Relaxed structures: Fm-3m TaC(100) on Pm-3m Ca3BiN(100)

10 cells of TaC(100) on 4 of Ca3BiN(100), with [021] along [001]; the film is strained by −2.1% and −2.1% in the plane and +0.7% along its normal. The learned potential PET-MAD placed the film on the substrate, for up to three pairs of terminations. DFT then relaxed up to 6 Å on each side of the interface, with the rest of the substrate held and the rest of the film rigid, and the same atoms of each slab alone.

The interface (20 Bi, 60 C, 60 Ca, 20 N and 60 Ta atoms), relaxed in r2SCAN+rVV10:
220
Lattice="0 9.7538 0 -9.7538 0 0 0 0 51.84" pbc="T T F"
Ca -2.958 4.874 6.788
Ca -2.958 9.751 6.788
N -2.409 2.435 6.855
Ca -0.311 2.439 6.861
N -2.409 7.312 6.855
Ca -0.311 7.316 6.861
Bi -9.688 -0.001 9.031
Bi -9.688 4.876 9.031
Ca -2.73 2.436 9.152
Ca -2.73 7.313 9.152
Ca -7.141 2.438 9.296
Bi -4.941 4.874 9.342
Ca -7.141 7.315 9.296
Bi -4.941 9.751 9.342
Ca -0.027 2.438 11.541
Ca -0.027 7.315 11.541
Ca -7.326 0.001 11.637
Ca -2.431 0 11.598
N -7.326 2.437 11.598
Ca -7.326 4.878 11.637
Ca -2.431 4.877 11.598
N -7.326 7.314 11.598
Ca -4.856 2.437 11.708
N -2.426 2.437 11.656
Ca -4.856 7.314 11.708
N -2.426 7.314 11.656
Bi -4.877 0 14.055
Bi 0 0 14.055
Ca -7.315 2.438 14.055
Ca -2.438 2.438 14.055
Bi -4.877 4.877 14.055
Bi 0 4.877 14.055
Ca -7.315 7.315 14.055
Ca -2.438 7.315 14.055
Ca -7.315 0 16.493
Ca -2.438 0 16.493
N -7.315 2.438 16.493
Ca -4.877 2.438 16.493
N -2.438 2.438 16.493
Ca 0 2.438 16.493
Ca -7.315 4.877 16.493
Ca -2.438 4.877 16.493
N -7.315 7.315 16.493
Ca -4.877 7.315 16.493
N -2.438 7.315 16.493
Ca 0 7.315 16.493
Bi -4.877 0 18.932
Bi 0 0 18.932
Ca -7.315 2.438 18.932
Ca -2.438 2.438 18.932
Bi -4.877 4.877 18.932
Bi 0 4.877 18.932
Ca -7.315 7.315 18.932
Ca -2.438 7.315 18.932
Ca -7.315 0 21.37
Ca -2.438 0 21.37
N -7.315 2.438 21.37
Ca -4.877 2.438 21.37
N -2.438 2.438 21.37
Ca 0 2.438 21.37
Ca -7.315 4.877 21.37
Ca -2.438 4.877 21.37
N -7.315 7.315 21.37
Ca -4.877 7.315 21.37
N -2.438 7.315 21.37
Ca 0 7.315 21.37
Bi -4.877 0 23.809
Bi 0 0 23.809
Ca -7.315 2.438 23.809
Ca -2.438 2.438 23.809
Bi -4.877 4.877 23.809
Bi 0 4.877 23.809
Ca -7.315 7.315 23.809
Ca -2.438 7.315 23.809
Ca -9.722 2.414 26.174
N -7.293 2.449 26.243
Ca -4.868 2.399 26.211
N -2.426 2.398 26.23
Ca -7.307 4.916 26.199
Ca -2.449 4.889 26.16
Ca -9.748 7.347 26.229
N -7.338 7.315 26.314
N -2.46 7.346 26.318
Ca -2.436 9.741 26.255
Ca -4.926 7.341 26.368
Ca -7.323 9.733 26.364
Bi -0.086 4.871 28.312
Ca -2.292 2.459 28.516
Bi -4.719 4.758 28.466
Ca -7.268 2.617 28.552
Bi -0.014 0.061 28.716
Ca -2.394 7.291 28.665
Ca -7.606 7.199 28.911
Bi -4.991 9.727 28.863
Ca -4.76 2.17 31.145
Ca -9.052 4.279 31.141
Ca -7.843 0.686 31.232
Ca -5.751 5.332 31.209
N -6.962 3.015 31.397
N -7.812 6.252 31.386
Ta -7.914 6.264 33.253
Ta -6.959 3.182 33.365
C -2.062 3.246 33.605
C -8.895 4.231 33.636
C -3.045 6.18 33.65
C -1.081 0.311 33.694
C -7.926 1.271 33.697
C -4.975 2.269 33.672
C -5.985 5.212 33.671
C -0.127 7.152 33.727
C -6.941 8.165 33.676
C -4.009 9.107 33.684
Ta -5.935 0.296 33.94
Ta -3.009 1.269 33.94
Ta -0.155 2.253 33.902
Ta -3.986 4.223 33.884
Ta -1.103 5.231 33.912
Ta -4.969 7.184 33.929
Ta -2.072 8.134 33.934
Ta -8.934 9.076 33.971
C -5.972 0.317 36.003
Ta -7.895 1.35 36.043
C -3.053 1.309 36.001
Ta -5.03 2.314 36.039
C -0.112 2.285 35.971
C -6.945 3.251 35.95
Ta -8.837 4.247 36.03
C -4.022 4.234 35.96
Ta -6.02 5.182 36.014
C -1.083 5.197 35.978
C -7.918 6.177 35.98
C -4.995 7.146 35.986
C -2.055 8.119 36.004
C -8.888 9.111 36.02
Ta -1.089 0.318 36.099
Ta -2.06 3.25 36.083
Ta -3.052 6.177 36.081
Ta -0.073 7.114 36.082
Ta -6.969 8.071 36.086
Ta -4.013 9.116 36.096
Ta -5.968 0.327 38.222
Ta -3.04 1.303 38.216
Ta -0.111 2.28 38.208
Ta -4.027 4.224 38.201
Ta -1.082 5.204 38.206
Ta -4.998 7.147 38.203
Ta -2.07 8.127 38.214
Ta -8.894 9.104 38.22
C -1.089 0.323 38.309
C -7.917 1.302 38.292
C -4.993 2.277 38.288
Ta -6.946 3.261 38.263
C -2.065 3.255 38.291
C -8.895 4.226 38.283
C -5.965 5.202 38.285
Ta -7.909 6.167 38.275
C -3.042 6.174 38.297
C -0.115 7.149 38.303
C -6.943 8.132 38.295
C -4.019 9.105 38.306
C -5.967 0.326 40.506
Ta -1.09 0.326 40.506
Ta -7.918 1.301 40.506
C -3.041 1.301 40.506
Ta -4.992 2.277 40.506
C -0.115 2.277 40.506
C -6.942 3.252 40.506
Ta -2.066 3.252 40.506
Ta -8.893 4.227 40.506
C -4.016 4.227 40.506
Ta -5.967 5.203 40.506
C -1.09 5.203 40.506
C -7.918 6.178 40.506
Ta -3.041 6.178 40.506
C -4.992 7.154 40.506
Ta -0.115 7.154 40.506
Ta -6.942 8.129 40.506
C -2.066 8.129 40.506
C -8.893 9.104 40.506
Ta -4.016 9.104 40.506
Ta -5.969 0.327 42.688
Ta -3.042 1.302 42.688
Ta -0.116 2.278 42.688
Ta -6.944 3.253 42.688
Ta -4.018 4.229 42.688
Ta -1.092 5.204 42.688
Ta -7.92 6.179 42.688
Ta -4.993 7.155 42.688
Ta -2.067 8.13 42.688
Ta -8.895 9.105 42.688
C -1.092 0.328 42.768
C -7.92 1.303 42.768
C -4.994 2.279 42.768
C -2.067 3.254 42.768
C -8.895 4.229 42.768
C -5.969 5.205 42.768
C -3.043 6.18 42.768
C -0.117 7.155 42.768
C -6.944 8.131 42.768
C -4.018 9.106 42.768
Ta -1.087 0.331 44.839
Ta -7.915 1.306 44.839
Ta -4.988 2.282 44.839
Ta -2.062 3.257 44.839
Ta -8.89 4.233 44.839
Ta -5.964 5.208 44.839
Ta -3.038 6.183 44.839
Ta -0.111 7.159 44.839
Ta -6.939 8.134 44.839
Ta -4.013 9.11 44.839
C -5.964 0.33 45.081
C -3.038 1.305 45.081
C -0.112 2.28 45.081
C -6.939 3.256 45.081
C -4.013 4.231 45.081
C -1.087 5.207 45.081
C -7.915 6.182 45.081
C -4.989 7.157 45.081
C -2.062 8.133 45.081
C -8.89 9.108 45.081

The strained slab of Fm-3m TaC(100) alone (60 C and 60 Ta atoms), relaxed in r2SCAN+rVV10:
120
Lattice="0 9.7538 0 -9.7538 0 0 0 0 25.6" pbc="T T F"
C -1.088 0.325 7.101
C -7.915 1.3 7.101
C -4.989 2.276 7.102
C -2.063 3.251 7.101
C -8.891 4.226 7.101
C -5.964 5.202 7.101
C -3.038 6.177 7.101
C -0.112 7.152 7.101
C -6.94 8.128 7.101
C -4.014 9.103 7.102
Ta -5.964 0.325 7.327
Ta -3.038 1.3 7.327
Ta -0.112 2.276 7.326
Ta -6.94 3.251 7.326
Ta -4.014 4.226 7.326
Ta -1.087 5.202 7.327
Ta -7.915 6.177 7.326
Ta -4.989 7.152 7.327
Ta -2.063 8.128 7.326
Ta -8.89 9.103 7.327
C -5.963 0.325 9.404
C -3.037 1.3 9.404
C -0.111 2.276 9.404
C -6.938 3.251 9.404
C -4.012 4.226 9.404
C -1.086 5.202 9.404
C -7.914 6.177 9.404
C -4.988 7.153 9.404
C -2.061 8.128 9.404
C -8.889 9.103 9.404
Ta -1.086 0.325 9.504
Ta -7.914 1.3 9.504
Ta -4.988 2.276 9.504
Ta -2.062 3.251 9.504
Ta -8.889 4.226 9.504
Ta -5.963 5.202 9.504
Ta -3.037 6.177 9.504
Ta -0.111 7.152 9.504
Ta -6.939 8.128 9.504
Ta -4.012 9.104 9.504
Ta -5.963 0.325 11.641
Ta -3.037 1.3 11.641
Ta -0.111 2.275 11.641
Ta -6.938 3.25 11.641
Ta -4.013 4.226 11.641
Ta -1.086 5.201 11.641
Ta -7.914 6.177 11.641
Ta -4.987 7.152 11.641
Ta -2.062 8.127 11.641
Ta -8.889 9.103 11.641
C -1.086 0.324 11.724
C -7.914 1.3 11.724
C -4.987 2.275 11.724
C -2.062 3.251 11.724
C -8.889 4.226 11.724
C -5.963 5.201 11.724
C -3.037 6.176 11.724
C -0.111 7.152 11.724
C -6.938 8.127 11.724
C -4.012 9.103 11.724
C -5.964 0.324 13.922
Ta -1.087 0.324 13.922
Ta -7.915 1.3 13.922
C -3.038 1.3 13.922
Ta -4.989 2.275 13.922
C -0.112 2.275 13.922
C -6.94 3.251 13.922
Ta -2.063 3.251 13.922
Ta -8.89 4.226 13.922
C -4.014 4.226 13.922
Ta -5.964 5.201 13.922
C -1.087 5.201 13.922
C -7.915 6.177 13.922
Ta -3.038 6.177 13.922
C -4.989 7.152 13.922
Ta -0.112 7.152 13.922
Ta -6.94 8.127 13.922
C -2.063 8.127 13.922
C -8.89 9.103 13.922
Ta -4.014 9.103 13.922
Ta -5.966 0.326 16.104
Ta -3.04 1.301 16.104
Ta -0.114 2.276 16.104
Ta -6.941 3.252 16.104
Ta -4.015 4.227 16.104
Ta -1.089 5.202 16.104
Ta -7.917 6.178 16.104
Ta -4.991 7.153 16.104
Ta -2.064 8.129 16.104
Ta -8.892 9.104 16.104
C -1.089 0.326 16.184
C -7.917 1.302 16.184
C -4.991 2.277 16.184
C -2.065 3.252 16.184
C -8.893 4.228 16.184
C -5.966 5.203 16.184
C -3.04 6.178 16.184
C -0.114 7.154 16.184
C -6.942 8.129 16.184
C -4.016 9.105 16.184
Ta -1.084 0.33 18.255
Ta -7.912 1.305 18.255
Ta -4.986 2.28 18.255
Ta -2.059 3.256 18.255
Ta -8.887 4.231 18.255
Ta -5.961 5.207 18.255
Ta -3.035 6.182 18.255
Ta -0.109 7.157 18.255
Ta -6.936 8.133 18.255
Ta -4.01 9.108 18.255
C -5.961 0.328 18.497
C -3.035 1.304 18.497
C -0.109 2.279 18.497
C -6.937 3.254 18.497
C -4.01 4.23 18.497
C -1.084 5.205 18.497
C -7.912 6.18 18.497
C -4.986 7.156 18.497
C -2.06 8.131 18.497
C -8.887 9.107 18.497

The interface (20 Bi, 60 C, 60 Ca, 20 N and 60 Ta atoms), relaxed in r2SCAN+rVV10:
220
Lattice="0 9.7538 0 -9.7538 0 0 0 0 51.84" pbc="T T F"
Bi -0.25 4.872 6.736
Bi -0.25 9.749 6.736
Ca -2.229 2.439 6.768
Ca -2.229 7.316 6.768
Ca -7.418 0 8.867
Ca -9.584 2.435 8.907
Ca -7.418 4.877 8.867
Ca -9.584 7.312 8.907
N -2.609 2.434 9.041
N -2.609 7.311 9.041
N -7.249 2.434 9.241
Ca -2.311 4.875 9.202
N -7.249 7.311 9.241
Ca -2.311 9.752 9.202
Ca -4.941 2.437 9.385
Ca -4.941 7.313 9.385
Ca -7.392 2.436 11.563
Ca -2.379 2.436 11.568
Bi -4.867 4.875 11.575
Bi -0.002 4.875 11.608
Ca -7.392 7.313 11.563
Ca -2.379 7.313 11.568
Bi -4.867 9.752 11.575
Bi -0.002 9.752 11.608
Ca -7.315 0 14.004
Ca -2.438 0 14.004
N -7.315 2.438 14.004
Ca -4.877 2.438 14.004
N -2.438 2.438 14.004
Ca 0 2.438 14.004
Ca -7.315 4.877 14.004
Ca -2.438 4.877 14.004
N -7.315 7.315 14.004
Ca -4.877 7.315 14.004
N -2.438 7.315 14.004
Ca 0 7.315 14.004
Bi -4.877 0 16.443
Bi 0 0 16.443
Ca -7.315 2.438 16.443
Ca -2.438 2.438 16.443
Bi -4.877 4.877 16.443
Bi 0 4.877 16.443
Ca -7.315 7.315 16.443
Ca -2.438 7.315 16.443
Ca -7.315 0 18.881
Ca -2.438 0 18.881
N -7.315 2.438 18.881
Ca -4.877 2.438 18.881
N -2.438 2.438 18.881
Ca 0 2.438 18.881
Ca -7.315 4.877 18.881
Ca -2.438 4.877 18.881
N -7.315 7.315 18.881
Ca -4.877 7.315 18.881
N -2.438 7.315 18.881
Ca 0 7.315 18.881
Bi -4.877 0 21.32
Bi 0 0 21.32
Ca -7.315 2.438 21.32
Ca -2.438 2.438 21.32
Bi -4.877 4.877 21.32
Bi 0 4.877 21.32
Ca -7.315 7.315 21.32
Ca -2.438 7.315 21.32
Ca -7.315 0 23.758
Ca -2.438 0 23.758
N -7.315 2.438 23.758
Ca -4.877 2.438 23.758
N -2.438 2.438 23.758
Ca 0 2.438 23.758
Ca -7.315 4.877 23.758
Ca -2.438 4.877 23.758
N -7.315 7.315 23.758
Ca -4.877 7.315 23.758
N -2.438 7.315 23.758
Ca 0 7.315 23.758
Bi -9.747 0.004 26.226
Bi -4.875 0.002 26.189
Ca -7.287 2.439 26.187
Ca -2.468 2.452 26.199
Bi -9.749 4.87 26.218
Bi -4.888 4.874 26.205
Ca -7.272 7.31 26.188
Ca -2.505 7.301 26.195
Ca -7.196 0.001 28.524
N -2.381 2.443 28.508
Ca -0.058 2.432 28.529
N -2.395 7.309 28.494
Ca -0.077 7.316 28.461
Ca -7.274 4.867 28.553
N -7.433 2.426 28.708
Ca -4.715 2.471 28.744
N -7.457 7.318 28.695
Ca -4.722 7.276 28.82
Ca -2.508 9.744 28.825
Ca -2.451 4.885 28.905
Bi -5.048 9.721 30.893
Ca -7.04 2.408 31.017
Bi -5.067 4.911 30.991
Ca -7.325 7.322 31.018
C -8.045 7.384 33.558
C -9.041 0.568 33.652
C -6.136 1.556 33.702
C -3.178 2.515 33.683
C -0.261 3.485 33.696
C -7.095 4.443 33.737
C -1.24 6.405 33.687
C -2.201 9.331 33.685
Ta -4.154 0.552 33.811
C -4.139 5.446 33.832
C -5.128 8.334 33.774
Ta -1.24 1.542 33.905
Ta -5.124 3.498 33.867
Ta -2.207 4.458 33.919
Ta -9.045 5.423 33.863
Ta -6.077 6.375 33.912
Ta -3.176 7.379 33.933
Ta -0.267 8.37 33.877
Ta -7.073 9.352 33.875
Ta -8.096 2.517 33.972
C -4.163 0.547 35.986
C -1.228 1.537 35.992
C -8.066 2.502 36.031
C -5.141 3.49 36.014
C -2.214 4.462 36.008
C -9.035 5.429 35.971
C -6.098 6.414 36.029
Ta -8.052 7.369 36.044
C -3.186 7.383 36.018
C -0.262 8.365 35.97
C -7.084 9.342 35.992
Ta -9.028 0.525 36.074
Ta -6.077 1.545 36.057
Ta -3.213 2.489 36.072
Ta -0.274 3.5 36.094
Ta -7.087 4.465 36.074
Ta -4.161 5.417 36.091
Ta -1.206 6.424 36.076
Ta -5.151 8.379 36.062
Ta -2.226 9.356 36.068
Ta -4.155 0.553 38.232
Ta -1.235 1.536 38.229
Ta -8.063 2.51 38.247
Ta -5.134 3.48 38.239
Ta -2.204 4.454 38.236
Ta -9.042 5.441 38.234
Ta -6.115 6.41 38.237
Ta -3.183 7.384 38.235
Ta -0.261 8.363 38.222
Ta -7.089 9.338 38.225
C -9.04 0.56 38.298
C -6.111 1.53 38.302
C -3.183 2.509 38.304
C -0.257 3.485 38.311
C -7.086 4.458 38.308
C -4.159 5.435 38.318
C -1.236 6.411 38.306
C -8.063 7.387 38.287
C -5.133 8.358 38.306
C -2.207 9.337 38.302
Ta -9.037 0.557 40.514
C -4.16 0.557 40.514
Ta -6.111 1.533 40.514
C -1.234 1.533 40.514
C -8.062 2.508 40.514
Ta -3.185 2.508 40.514
C -5.136 3.483 40.514
Ta -0.259 3.483 40.514
Ta -7.086 4.459 40.514
C -2.209 4.459 40.514
C -9.037 5.434 40.514
Ta -4.16 5.434 40.514
C -6.111 6.41 40.514
Ta -1.234 6.41 40.514
Ta -8.062 7.385 40.514
C -3.185 7.385 40.514
Ta -5.136 8.36 40.514
C -0.259 8.36 40.514
C -7.086 9.336 40.514
Ta -2.209 9.336 40.514
Ta -4.162 0.558 42.697
Ta -1.236 1.534 42.697
Ta -8.063 2.509 42.697
Ta -5.137 3.485 42.697
Ta -2.211 4.46 42.697
Ta -9.039 5.435 42.697
Ta -6.112 6.411 42.697
Ta -3.186 7.386 42.697
Ta -0.26 8.362 42.697
Ta -7.088 9.337 42.697
C -9.039 0.559 42.776
C -6.113 1.534 42.776
C -3.187 2.51 42.776
C -0.261 3.485 42.776
C -7.088 4.461 42.776
C -4.162 5.436 42.776
C -1.236 6.412 42.776
C -8.064 7.387 42.776
C -5.137 8.362 42.776
C -2.211 9.338 42.776
Ta -9.034 0.563 44.847
Ta -6.107 1.538 44.847
Ta -3.181 2.513 44.847
Ta -0.255 3.489 44.847
Ta -7.083 4.464 44.847
Ta -4.157 5.439 44.847
Ta -1.231 6.415 44.847
Ta -8.058 7.39 44.847
Ta -5.132 8.366 44.847
Ta -2.206 9.341 44.847
C -4.157 0.561 45.09
C -1.231 1.536 45.09
C -8.059 2.512 45.09
C -5.132 3.487 45.09
C -2.206 4.463 45.09
C -9.034 5.438 45.09
C -6.108 6.413 45.09
C -3.181 7.389 45.09
C -0.255 8.364 45.09
C -7.083 9.339 45.09
